Relaxed structures from a DFT study of the C11b MoSi2(110) / 7 atomic planes of Ti-terminated rock-salt TiN(111) / C11b MoSi2(110) junction

They can include metastable forms and reference structures, such as a clean host or a free molecule. Learned potentials proposed many of the starting structures, and made any amorphous part.

The stack (30 Mo, 21 N, 60 Si and 28 Ti atoms), relaxed in r2SCAN under constraints:
139
Lattice="7.8514 0 0 -3.9257 6.8136 0 0 0 44" pbc="T T F"
Si 1.292 0 6.5
Mo 3.926 0 6.5
Si 6.559 0 6.5
Mo 0 2.271 6.5
Si 2.634 2.271 6.5
Si 5.218 2.271 6.5
Si -1.292 4.542 6.5
Si 1.292 4.542 6.5
Mo 3.926 4.542 6.5
Mo 0 0 8.761
Si 2.634 0 8.761
Si 5.218 0 8.761
Si -1.292 2.271 8.761
Si 1.292 2.271 8.761
Mo 3.926 2.271 8.761
Mo 0 4.542 8.761
Si 2.634 4.542 8.761
Si 5.218 4.542 8.761
Si 1.297 0.004 11.035
Mo 3.924 0 11.01
Si 6.557 0.004 11.033
Mo 0 2.274 11.008
Si 2.633 2.268 11.033
Si 5.223 2.268 11.031
Si -1.304 4.543 11.015
Si 1.293 4.541 11.013
Mo 3.929 4.539 11.008
Mo -0.017 4.532 13.247
Si 2.649 4.555 13.234
Mo 0.004 0.008 13.266
Si 5.217 0.005 13.291
Si 1.306 2.266 13.286
Mo 3.929 2.27 13.288
Si 6.547 2.26 13.317
Si 5.23 4.542 13.308
Si -1.313 6.812 13.315
Si 1.326 4.549 15.32
Mo 0.065 2.255 15.491
Mo 3.896 4.605 15.481
Mo -0.037 6.756 15.492
Si 6.486 0.026 15.559
Si 2.695 2.356 15.567
Si -1.28 4.429 15.568
Si 5.22 2.272 15.703
Si -2.641 6.808 15.672
Ti 1.857 1.58 17.847
Ti 1.292 4.566 17.796
Ti -1.54 5.576 17.844
Ti 4.718 0.701 17.892
Ti -0.98 2.657 17.901
Ti 4.116 3.536 17.896
Ti 3.596 6.538 17.886
N 3.013 0.35 19.031
N 0.168 1.35 19.039
N 2.414 3.255 18.994
N -0.386 4.263 19.005
N 4.664 5.193 19.035
N 1.882 6.184 19.002
N 5.233 2.295 19.116
Ti 1.301 0.025 20.245
Ti 6.346 0.994 20.249
Ti 3.539 1.98 20.242
Ti 0.755 2.95 20.211
Ti -2.055 3.923 20.248
Ti 2.978 4.892 20.219
Ti 0.191 5.856 20.205
N 4.669 0.674 21.491
N 1.86 1.654 21.49
N -0.937 2.618 21.496
N 4.107 3.597 21.501
N 1.307 4.565 21.481
N -1.501 5.543 21.485
N 3.553 6.507 21.492
Ti 2.993 0.354 22.733
Ti 0.187 1.323 22.737
Ti -0.383 4.238 22.734
Ti 1.874 6.182 22.74
Ti 5.222 2.305 22.777
Ti 2.435 3.269 22.763
Ti 4.658 5.211 22.771
N 0.749 2.969 23.947
N 0.18 5.866 23.866
N -2.607 6.811 23.943
N 6.326 0.998 23.951
N 3.531 1.977 23.98
N -2.053 3.899 23.977
N 2.999 4.906 23.988
Ti 4.62 0.646 25.09
Ti 1.817 1.624 25.096
Ti -0.899 2.585 25.138
Ti 1.297 4.625 25.086
Ti -1.459 5.505 25.081
Ti 3.556 6.581 25.135
Ti 4.121 3.595 25.186
Si 0.202 1.354 27.31
Si 0.192 5.89 27.279
Si 2.852 1.322 27.424
Si -1.16 3.732 27.413
Si 2.717 5.806 27.415
Mo 5.449 1.406 27.49
Mo 1.516 3.557 27.502
Mo -2.504 5.907 27.491
Si 4.086 3.613 27.663
Mo 1.483 1.34 29.716
Si 4.121 1.343 29.691
Si 6.726 1.349 29.668
Si 0.182 3.62 29.675
Si 2.764 3.606 29.748
Mo 5.43 3.63 29.736
Si -1.134 5.901 29.665
Mo 1.484 5.892 29.694
Si 4.106 5.895 29.696
Si 0.19 1.343 31.948
Si 2.781 1.343 31.95
Si 2.78 5.893 31.95
Mo 5.414 1.347 31.972
Si -1.135 3.618 31.968
Mo 1.484 3.622 31.975
Si 4.12 3.62 31.97
Mo -2.438 5.887 31.974
Si 0.19 5.893 31.952
Mo 1.487 1.346 34.222
Si 4.121 1.346 34.222
Si 6.705 1.346 34.222
Si 0.195 3.617 34.222
Si 2.779 3.617 34.222
Mo 5.413 3.617 34.222
Si -1.146 5.889 34.222
Mo 1.487 5.889 34.222
Si 4.121 5.889 34.222
Si 0.195 1.346 36.483
Si 2.779 1.346 36.483
Mo 5.413 1.346 36.483
Si -1.146 3.617 36.483
Mo 1.487 3.617 36.483
Si 4.121 3.617 36.483
Mo -2.438 5.889 36.483
Si 0.195 5.889 36.483
Si 2.779 5.889 36.483

The stack (30 Mo, 21 N, 60 Si and 28 Ti atoms), relaxed in r2SCAN under constraints:
139
Lattice="7.8514 0 0 -3.9257 6.8136 0 0 0 44" pbc="T T F"
Si 1.292 0 6.5
Mo 3.926 0 6.5
Si 6.559 0 6.5
Mo 0 2.271 6.5
Si 2.634 2.271 6.5
Si 5.218 2.271 6.5
Si -1.292 4.542 6.5
Si 1.292 4.542 6.5
Mo 3.926 4.542 6.5
Mo 0 0 8.761
Si 2.634 0 8.761
Si 5.218 0 8.761
Si -1.292 2.271 8.761
Si 1.292 2.271 8.761
Mo 3.926 2.271 8.761
Mo 0 4.542 8.761
Si 2.634 4.542 8.761
Si 5.218 4.542 8.761
Si 1.296 0.004 11.037
Mo 3.924 0.001 11.011
Si 6.557 0.004 11.031
Mo -0.001 2.273 11.01
Si 2.634 2.267 11.033
Si 5.222 2.268 11.034
Si -1.304 4.543 11.012
Si 1.293 4.541 11.012
Mo 3.929 4.539 11.009
Mo -0.017 4.533 13.245
Si 2.654 4.554 13.228
Mo 0.003 0.007 13.273
Si 2.615 0.001 13.309
Si 5.217 0.007 13.294
Si 1.305 2.266 13.288
Mo 3.929 2.27 13.296
Si 6.545 2.258 13.321
Si -2.615 4.54 13.314
Si 1.328 4.549 15.3
Mo 0.056 2.242 15.493
Mo 3.917 4.601 15.482
Mo -0.045 6.769 15.495
Si 2.676 2.386 15.586
Si -1.236 4.437 15.591
Si -2.639 6.807 15.633
Si 2.543 6.805 15.585
Si 5.213 2.274 15.706
Ti 1.831 1.587 17.849
Ti 1.284 4.566 17.767
Ti -1.529 5.587 17.85
Ti 4.715 0.681 17.883
Ti -0.958 2.672 17.887
Ti 4.084 3.543 17.894
Ti 3.594 6.51 17.887
N 6.375 1.012 19.023
N 3.539 1.937 19.022
N 0.739 2.948 19.017
N -2.081 3.935 19.026
N 2.974 4.881 19.011
N 0.187 5.86 19.012
N 1.303 0.026 19.056
Ti 2.985 0.348 20.217
Ti 0.174 1.322 20.238
Ti 2.418 3.272 20.213
Ti -0.376 4.249 20.229
Ti 4.672 5.213 20.223
Ti 1.869 6.173 20.216
Ti 5.233 2.295 20.269
N 4.673 0.667 21.484
N 1.868 1.649 21.482
N -0.94 2.626 21.495
N 4.106 3.593 21.486
N 1.302 4.559 21.476
N -1.507 5.536 21.489
N 3.54 6.519 21.488
Ti 3.54 1.972 22.748
Ti 0.737 2.936 22.742
Ti 2.98 4.891 22.702
Ti 0.187 5.864 22.734
Ti 1.302 0.024 22.754
Ti 6.343 1.012 22.755
Ti -2.057 3.913 22.758
N 2.984 0.346 23.915
N 2.442 3.25 23.945
N 4.673 5.249 23.949
N 1.838 6.174 23.949
N 0.175 1.325 23.959
N 5.239 2.304 23.961
N -0.378 4.237 23.954
Ti 4.619 0.675 25.084
Ti 1.89 1.598 25.122
Ti 4.128 3.642 25.077
Ti 1.319 4.513 25.084
Ti -1.47 5.598 25.122
Ti 3.497 6.505 25.088
Ti -0.923 2.619 25.204
Si 3.001 0.379 27.338
Si 3 4.911 27.265
Si 5.67 0.381 27.386
Si 1.598 2.748 27.38
Si -2.315 4.8 27.385
Mo 0.406 0.416 27.477
Mo 4.296 2.584 27.489
Mo 0.305 4.944 27.479
Si -0.967 2.637 27.672
Si 1.672 0.371 29.662
Mo 4.284 0.365 29.698
Si 6.921 0.365 29.677
Si 2.976 2.646 29.657
Si 5.559 2.632 29.743
Mo 0.378 2.652 29.727
Si -0.944 4.92 29.684
Si 1.667 4.928 29.65
Mo 4.284 4.915 29.675
Si 2.991 0.368 31.934
Si 5.581 0.368 31.94
Si -2.273 4.919 31.938
Si 2.99 4.917 31.937
Mo 0.363 0.372 31.96
Si -0.932 2.645 31.959
Si 1.665 2.643 31.959
Mo 4.283 2.647 31.962
Mo 0.362 4.912 31.961
Si 1.653 0.373 34.21
Mo 4.287 0.373 34.21
Si 6.92 0.373 34.21
Mo 0.361 2.644 34.21
Si 2.994 2.644 34.21
Si 5.579 2.644 34.21
Si -0.931 4.915 34.21
Si 1.653 4.915 34.21
Mo 4.287 4.915 34.21
Mo 0.361 0.373 36.471
Si 2.994 0.373 36.471
Si 5.579 0.373 36.471
Si -0.931 2.644 36.471
Si 1.653 2.644 36.471
Mo 4.287 2.644 36.471
Si -2.273 4.915 36.471
Mo 0.361 4.915 36.471
Si 2.994 4.915 36.471

The stack (30 Mo, 21 N, 60 Si and 28 Ti atoms), relaxed in r2SCAN under constraints:
139
Lattice="7.8514 0 0 -3.9257 6.8136 0 0 0 44" pbc="T T F"
Si 1.292 0 6.5
Mo 3.926 0 6.5
Si 6.559 0 6.5
Mo 0 2.271 6.5
Si 2.634 2.271 6.5
Si 5.218 2.271 6.5
Si -1.292 4.542 6.5
Si 1.292 4.542 6.5
Mo 3.926 4.542 6.5
Mo 0 0 8.761
Si 2.634 0 8.761
Si 5.218 0 8.761
Si -1.292 2.271 8.761
Si 1.292 2.271 8.761
Mo 3.926 2.271 8.761
Mo 0 4.542 8.761
Si 2.634 4.542 8.761
Si 5.218 4.542 8.761
Mo 3.925 0.003 11.009
Mo 0.003 2.268 11.008
Si 2.622 2.271 11.015
Si 5.218 2.269 11.013
Si -1.294 4.546 11.033
Si 1.297 4.546 11.035
Mo 3.924 4.542 11.011
Si -2.629 6.81 11.031
Si 2.633 6.81 11.033
Si -1.277 2.284 13.235
Mo 3.908 2.26 13.247
Si 1.304 2.27 13.31
Si 2.612 4.54 13.315
Si 5.216 4.546 13.292
Mo 0.003 4.55 13.266
Mo -3.924 6.811 13.289
Si -1.305 6.802 13.318
Si 1.306 6.808 13.286
Si 5.251 2.275 15.32
Mo -0.031 2.334 15.482
Mo 3.888 4.484 15.494
Mo 0.064 6.797 15.492
Si 6.62 0.083 15.567
Si 2.647 2.156 15.573
Si -1.367 4.568 15.562
Si 1.294 0.001 15.702
Si 1.284 4.537 15.673
Ti 5.218 2.301 17.796
Ti 2.385 3.307 17.842
Ti 1.856 6.125 17.85
Ti 2.946 0.392 17.903
Ti 0.192 1.266 17.893
Ti -0.327 4.269 17.888
Ti 4.717 5.245 17.892
N 6.34 0.985 18.991
N 3.542 1.994 19.009
N 0.739 2.926 19.038
N -2.046 3.917 19.003
N 3.012 4.893 19.036
N 0.169 5.892 19.037
N 1.313 0.029 19.115
Ti 4.68 0.678 20.212
Ti -0.953 2.621 20.211
Ti 4.114 3.586 20.216
Ti -1.505 5.535 20.245
Ti 3.545 6.526 20.235
Ti 1.871 1.659 20.255
Ti 1.305 4.574 20.257
N 2.995 0.354 21.498
N 0.182 1.334 21.493
N 5.224 2.297 21.485
N 2.43 3.275 21.5
N -0.377 4.239 21.488
N 4.665 5.218 21.496
N 1.865 6.191 21.49
Ti 6.351 0.999 22.713
Ti -2.051 3.914 22.748
Ti 1.301 0.031 22.755
Ti 3.539 1.982 22.758
Ti 0.741 2.956 22.76
Ti 2.994 4.882 22.752
Ti 0.182 5.872 22.758
N -1.499 5.543 23.922
N 4.66 0.645 23.954
N 1.866 1.657 23.965
N -0.958 2.642 23.953
N 4.098 3.589 23.964
N 1.312 4.569 23.961
N 3.572 6.532 23.958
Ti 2.958 0.293 25.128
Ti 0.165 1.38 25.089
Ti 5.211 2.251 25.08
Ti -0.405 4.296 25.131
Ti 4.716 5.215 25.089
Ti 1.913 6.201 25.096
Ti 2.408 3.276 25.209
Si 6.334 0.978 27.27
Si -1.519 5.51 27.344
Si 3.797 1.085 27.395
Si -0.116 3.139 27.386
Si 3.663 5.506 27.391
Mo 1.177 0.946 27.485
Mo 5.036 3.304 27.496
Mo 1.076 5.471 27.483
Si 2.448 3.25 27.677
Si -0.185 0.961 29.656
Si 2.426 0.969 29.691
Mo 5.05 0.974 29.682
Si -1.494 3.243 29.664
Mo 1.104 3.237 29.732
Si 3.774 3.257 29.749
Mo -2.803 5.523 29.704
Si -0.189 5.519 29.669
Si 2.412 5.525 29.683
Si 3.754 0.972 31.945
Si 6.343 0.973 31.944
Si -1.51 5.522 31.94
Si 3.751 5.522 31.946
Mo 1.12 0.977 31.966
Si -0.183 3.247 31.965
Si 2.413 3.246 31.965
Mo 5.049 3.244 31.968
Mo 1.119 5.519 31.966
Si -0.172 0.977 34.216
Si 2.412 0.977 34.216
Mo 5.045 0.977 34.216
Si -1.514 3.248 34.216
Mo 1.12 3.248 34.216
Si 3.753 3.248 34.216
Mo -2.806 5.52 34.216
Si -0.172 5.52 34.216
Si 2.412 5.52 34.216
Mo 1.12 0.977 36.477
Si 3.753 0.977 36.477
Si 6.337 0.977 36.477
Si -0.172 3.248 36.477
Si 2.412 3.248 36.477
Mo 5.045 3.248 36.477
Si -1.514 5.52 36.477
Mo 1.12 5.52 36.477
Si 3.753 5.52 36.477

One of the parted halves (15 Mo, 21 N, 30 Si and 28 Ti atoms), relaxed in r2SCAN with the first 18 atoms held:
94
Lattice="7.8514 0 0 -3.9257 6.8136 0 0 0 44" pbc="T T F"
Si 1.292 0 6.5
Mo 3.926 0 6.5
Si 6.559 0 6.5
Mo 0 2.271 6.5
Si 2.634 2.271 6.5
Si 5.218 2.271 6.5
Si -1.292 4.542 6.5
Si 1.292 4.542 6.5
Mo 3.926 4.542 6.5
Mo 0 0 8.761
Si 2.634 0 8.761
Si 5.218 0 8.761
Si -1.292 2.271 8.761
Si 1.292 2.271 8.761
Mo 3.926 2.271 8.761
Mo 0 4.542 8.761
Si 2.634 4.542 8.761
Si 5.218 4.542 8.761
Si 1.296 0.005 11.037
Mo 3.925 0.002 11.011
Si 6.558 0.005 11.031
Mo 0 2.274 11.01
Si 2.635 2.268 11.032
Si 5.223 2.27 11.034
Si -1.303 4.544 11.012
Si 1.293 4.542 11.012
Mo 3.93 4.54 11.009
Mo -0.015 4.536 13.244
Si 2.655 4.557 13.228
Mo 0.004 0.009 13.273
Si 2.617 0.004 13.308
Si 5.219 0.01 13.294
Si 1.306 2.268 13.287
Mo 3.93 2.273 13.295
Si 6.547 2.26 13.321
Si -2.613 4.542 13.314
Si 1.33 4.551 15.299
Mo 0.059 2.247 15.492
Mo 3.918 4.606 15.482
Mo -0.044 6.773 15.493
Si 2.678 2.391 15.584
Si -1.233 4.441 15.593
Si -2.638 6.811 15.634
Si 2.543 6.807 15.588
Si 5.215 2.279 15.704
Ti 1.841 1.596 17.848
Ti 1.291 4.576 17.767
Ti -1.524 5.597 17.847
Ti 4.722 0.688 17.88
Ti -0.953 2.683 17.886
Ti 4.091 3.554 17.893
Ti 3.6 6.521 17.887
N 6.381 1.021 19.025
N 3.545 1.947 19.029
N 0.745 2.96 19.018
N -2.076 3.946 19.03
N 2.98 4.89 19.017
N 0.195 5.873 19.018
N 1.31 0.033 19.06
Ti 2.99 0.357 20.222
Ti 0.185 1.334 20.231
Ti 2.42 3.282 20.218
Ti -0.372 4.262 20.22
Ti 4.679 5.221 20.23
Ti 1.878 6.187 20.222
Ti 5.238 2.301 20.263
N 4.678 0.68 21.482
N 1.874 1.657 21.481
N -0.933 2.636 21.484
N 4.109 3.601 21.482
N 1.31 4.575 21.475
N -1.495 5.547 21.485
N 3.55 6.525 21.484
Ti 1.309 0.034 22.748
Ti 3.554 1.98 22.749
Ti 0.748 2.956 22.74
Ti 2.99 4.9 22.743
Ti 0.19 5.876 22.739
Ti 6.358 1.01 22.752
Ti -2.057 3.929 22.751
N 2.994 0.358 23.962
N 0.19 1.335 23.963
N 5.235 2.306 23.964
N 2.431 3.28 23.959
N -0.371 4.254 23.959
N 4.673 5.226 23.963
N 1.871 6.199 23.959
Ti 4.676 0.683 25.084
Ti 1.873 1.66 25.079
Ti -0.932 2.633 25.084
Ti 4.115 3.605 25.084
Ti 1.311 4.578 25.085
Ti -1.491 5.551 25.081
Ti 3.553 6.524 25.081

One of the parted halves (15 Mo, 21 N, 30 Si and 28 Ti atoms, net moment 4.3 μB), relaxed in r2SCAN with the first 18 atoms held:
94
Lattice="7.8514 0 0 -3.9257 6.8136 0 0 0 44" pbc="T T F"
Si 1.292 0 6.5
Mo 3.926 0 6.5
Si 6.559 0 6.5
Mo 0 2.271 6.5
Si 2.634 2.271 6.5
Si 5.218 2.271 6.5
Si -1.292 4.542 6.5
Si 1.292 4.542 6.5
Mo 3.926 4.542 6.5
Mo 0 0 8.761
Si 2.634 0 8.761
Si 5.218 0 8.761
Si -1.292 2.271 8.761
Si 1.292 2.271 8.761
Mo 3.926 2.271 8.761
Mo 0 4.542 8.761
Si 2.634 4.542 8.761
Si 5.218 4.542 8.761
Si 1.295 0.002 11.037
Si 6.557 0.002 11.031
Mo -0.001 2.272 11.01
Si 2.633 2.266 11.033
Si 5.222 2.267 11.034
Si -1.304 4.541 11.012
Si 1.292 4.54 11.012
Mo 3.929 4.538 11.009
Mo -0.002 6.813 11.011
Mo -0.017 4.53 13.244
Si 2.653 4.551 13.229
Mo 0.002 0.003 13.272
Si 5.217 0.004 13.294
Si 1.304 2.263 13.287
Mo 3.928 2.267 13.295
Si 6.545 2.255 13.321
Si 5.236 4.536 13.314
Si -1.311 6.812 13.309
Si 1.327 4.544 15.301
Mo 0.056 2.238 15.492
Mo 3.915 4.597 15.483
Mo -0.046 6.765 15.494
Si 2.675 2.38 15.584
Si -1.236 4.432 15.592
Si -2.641 6.802 15.634
Si 2.542 6.801 15.585
Si 5.212 2.269 15.705
Ti 1.833 1.582 17.85
Ti 1.282 4.561 17.769
Ti -1.532 5.583 17.849
Ti 4.713 0.675 17.883
Ti -0.961 2.668 17.889
Ti 4.084 3.539 17.894
Ti 3.591 6.506 17.888
N 6.372 1.006 19.024
N 3.535 1.932 19.028
N 0.737 2.944 19.018
N -2.084 3.931 19.029
N 2.971 4.875 19.016
N 0.186 5.857 19.017
N 1.301 0.018 19.059
Ti 2.981 0.342 20.221
Ti 0.175 1.318 20.229
Ti 2.411 3.267 20.217
Ti -0.381 4.246 20.219
Ti 4.67 5.205 20.228
Ti 1.868 6.172 20.221
Ti 5.229 2.286 20.261
N 4.669 0.664 21.487
N 1.865 1.641 21.486
N -0.942 2.619 21.489
N 4.1 3.586 21.486
N 1.301 4.559 21.479
N -1.505 5.531 21.489
N 3.541 6.509 21.488
Ti 1.3 0.017 22.749
Ti 3.544 1.963 22.749
Ti 0.738 2.94 22.739
Ti 2.981 4.883 22.742
Ti 0.181 5.859 22.739
Ti 6.349 0.994 22.752
Ti -2.067 3.912 22.751
N 2.984 0.341 23.961
N 0.18 1.318 23.962
N 5.226 2.289 23.962
N 2.421 3.263 23.958
N -0.38 4.237 23.959
N 4.664 5.209 23.962
N 1.861 6.182 23.958
Ti 4.666 0.666 25.089
Ti 1.863 1.643 25.086
Ti -0.941 2.615 25.09
Ti 4.105 3.588 25.09
Ti 1.302 4.561 25.092
Ti -1.501 5.534 25.089
Ti 3.544 6.507 25.088

One of the parted halves (15 Mo and 30 Si atoms), relaxed in r2SCAN with the first 18 atoms held:
45
Lattice="7.8514 0 0 -3.9257 6.8136 0 0 0 44" pbc="T T F"
Si 1.653 0.373 34.21
Mo 4.287 0.373 34.21
Si 6.92 0.373 34.21
Mo 0.361 2.644 34.21
Si 2.994 2.644 34.21
Si 5.579 2.644 34.21
Si -0.931 4.915 34.21
Si 1.653 4.915 34.21
Mo 4.287 4.915 34.21
Mo 0.361 0.373 36.471
Si 2.994 0.373 36.471
Si 5.579 0.373 36.471
Si -0.931 2.644 36.471
Si 1.653 2.644 36.471
Mo 4.287 2.644 36.471
Si -2.273 4.915 36.471
Mo 0.361 4.915 36.471
Si 2.994 4.915 36.471
Si 3.01 0.374 27.437
Si 5.564 0.374 27.437
Si -0.915 2.645 27.437
Si 1.639 2.645 27.437
Si -2.287 4.916 27.437
Si 3.011 4.917 27.437
Mo 0.362 0.374 27.525
Mo 4.287 2.645 27.525
Mo 0.361 4.916 27.525
Si 1.65 0.374 29.669
Mo 4.287 0.374 29.714
Si 6.924 0.374 29.668
Mo 0.361 2.645 29.714
Si 2.999 2.645 29.669
Si 5.576 2.645 29.669
Si -0.927 4.916 29.669
Si 1.65 4.916 29.669
Mo 4.287 4.916 29.714
Si 2.987 0.373 31.946
Si 5.586 0.373 31.946
Si -0.938 2.644 31.946
Si 1.661 2.644 31.946
Si -2.265 4.916 31.946
Si 2.987 4.916 31.946
Mo 0.361 0.373 31.961
Mo 4.287 2.644 31.961
Mo 0.361 4.916 31.961
